Relaxed crystal structures

La4Cu4O4SeS3 (P4mm), relaxed in r2SCAN:
{"group": "P4mm", "cell": {"a": 5.662, "c": 8.596}, "sites": [["La", "1a", 0, 0, -0.0023], ["La", "1b", 0.5, 0.5, 0], ["La", "2c", 0.5, 0, 0.2916], ["Cu", "4d", 0.263, 0.263, 0.6541], ["O", "4d", 0.2499, 0.2499, 0.1451], ["Se", "1a", 0, 0, 0.4893], ["S", "1b", 0.5, 0.5, 0.4838], ["S", "2c", 0.5, 0, 0.8069]]}

LiLa4Cu3O4Se4 (P-42m), relaxed in r2SCAN:
{"group": "P-42m", "cell": {"a": 5.748, "c": 8.857}, "sites": [["La", "4n", 0.2506, 0.2506, 0.1391], ["Li", "1c", 0, 0, 0.5], ["Cu", "1b", 0.5, 0.5, 0.5], ["Cu", "2f", 0.5, 0, 0.5], ["O", "1a", 0, 0, 0], ["O", "1d", 0.5, 0.5, 0], ["O", "2e", 0.5, 0, 0], ["Se", "4n", 0.2506, 0.2506, 0.6664]]}

LiLa2CuO2Se2 (P4/nmm), relaxed in r2SCAN:
{"group": "P4/nmm", "origin": 2, "cell": {"a": 4.074, "c": 17.897}, "sites": [["Cu", "2a", 0.75, 0.25, 0], ["Li", "2b", 0.75, 0.25, 0.5], ["O", "4f", 0.75, 0.25, 0.2452], ["La", "2c", 0.25, 0.25, 0.8235], ["La", "2c", 0.25, 0.25, 0.3136], ["Se", "2c", 0.25, 0.25, 0.0818], ["Se", "2c", 0.25, 0.25, 0.5862]]}

La4AgCu3O4Se4 (P-42m), relaxed in r2SCAN:
{"group": "P-42m", "cell": {"a": 5.774, "c": 8.947}, "sites": [["La", "4n", 0.2501, 0.2501, 0.1371], ["Ag", "1c", 0, 0, 0.5], ["Cu", "1b", 0.5, 0.5, 0.5], ["Cu", "2f", 0.5, 0, 0.5], ["O", "1a", 0, 0, 0], ["O", "1d", 0.5, 0.5, 0], ["O", "2e", 0.5, 0, 0], ["Se", "4n", 0.2624, 0.2624, 0.6742]]}

LaYCu2O2Se2 (P4mm), relaxed in r2SCAN:
{"group": "P4mm", "cell": {"a": 3.966, "c": 8.78}, "sites": [["O", "2c", 0.5, 0, 0], ["La", "1a", 0, 0, 0.1476], ["Se", "1b", 0.5, 0.5, 0.3391], ["Cu", "2c", 0.5, 0, 0.5148], ["Se", "1a", 0, 0, 0.6865], ["Y", "1b", 0.5, 0.5, 0.8796]]}
